Relaxed crystal structures

TaNb2Ge (P42/mmc), relaxed in r2SCAN:
{"group": "P4_2/mmc", "cell": {"a": 5.106, "c": 5.23}, "sites": [["Ta", "2e", 0, 0, 0.25], ["Nb", "4k", 0.2424, 0.5, 0.5], ["Ge", "2c", 0, 0.5, 0]]}

TaTc2Ge (Fm-3m), relaxed in r2SCAN:
{"group": "Fm-3m", "cell": {"a": 6.205}, "sites": [["Ta", "4a", 0, 0, 0], ["Tc", "8c", 0.25, 0.25, 0.25], ["Ge", "4b", 0.5, 0.5, 0.5]]}

Nb2MoGe (Ama2), relaxed in r2SCAN:
{"group": "Ama2", "cell": {"a": 5.069, "b": 7.176, "c": 7.167}, "sites": [["Nb", "4a", 0, 0, 0], ["Nb", "4b", 0.25, 0.126, 0.6213], ["Mo", "4b", 0.25, 0.8754, 0.3712], ["Ge", "4b", 0.25, 0.2518, 0.2479]]}

Ir2GeSi (Pmn21), relaxed in PBEsol:
{"group": "Pmn2_1", "cell": {"a": 3.413, "b": 5.552, "c": 6.217}, "sites": [["Ir", "2a", 0, 0.7473, 0.203], ["Ir", "2a", 0, 0.2615, 0.2956], ["Ge", "2a", 0, 0.936, 0.5696], ["Si", "2a", 0, 0.436, 0.9259]]}

Ir2GeSi (P21/m), relaxed in PBEsol:
{"group": "P2_1/m", "cell": {"a": 5.524, "b": 3.416, "c": 6.25, "beta": 89.89}, "sites": [["Ir", "2e", 0.0063, 0.25, 0.1927], ["Ir", "2e", 0.5017, 0.25, 0.2839], ["Ge", "2e", 0.1884, 0.25, 0.5723], ["Si", "2e", 0.683, 0.25, 0.9295]]}

Ir2GeSi (P21/c), relaxed in PBEsol:
{"group": "P2_1/c", "cell": {"a": 6.971, "b": 5.514, "c": 7.035, "beta": 119.2}, "sites": [["Ir", "4e", -0.0395, 0.0046, 0.1982], ["Ir", "4e", 0.4923, -0.0015, 0.2043], ["Si", "4e", 0.1614, 0.1938, 0.5737], ["Ge", "4e", 0.668, 0.1706, 0.5807]]}

Ir2GaGe (P21/m), relaxed in PBEsol:
{"group": "P2_1/m", "cell": {"a": 5.887, "b": 3.02, "c": 6.671, "beta": 90.47}, "sites": [["Ir", "2e", 0.0077, 0.25, 0.2122], ["Ir", "2e", 0.5046, 0.25, 0.3007], ["Ge", "2e", 0.1969, 0.25, 0.5544], ["Ga", "2e", 0.6933, 0.25, 0.9546]]}

BaSn2Ge (Cmcm), relaxed in r2SCAN:
{"group": "Cmcm", "cell": {"a": 7.207, "b": 12.764, "c": 5.235}, "sites": [["Ba", "4c", 0, 0.6752, 0.25], ["Sn", "8g", 0.2109, 0.9336, 0.25], ["Ge", "4c", 0, 0.1271, 0.25]]}

Ru2TaGe (Fm-3m), relaxed in PBEsol:
{"group": "Fm-3m", "cell": {"a": 6.141}, "sites": [["Ta", "4a", 0, 0, 0], ["Ru", "8c", 0.25, 0.25, 0.25], ["Ge", "4b", 0.5, 0.5, 0.5]]}

Ru2TaGe (C2/m), relaxed in r2SCAN:
{"group": "C2/m", "cell": {"a": 7.86, "b": 4.254, "c": 7.879, "beta": 116.82}, "sites": [["Ru", "4i", 0.112, 0, 0.3806], ["Ru", "4i", 0.3562, 0, 0.1395], ["Ta", "4i", 0.2745, 0, 0.7583], ["Ge", "2a", 0, 0, 0], ["Ge", "2d", 0, 0.5, 0.5]]}
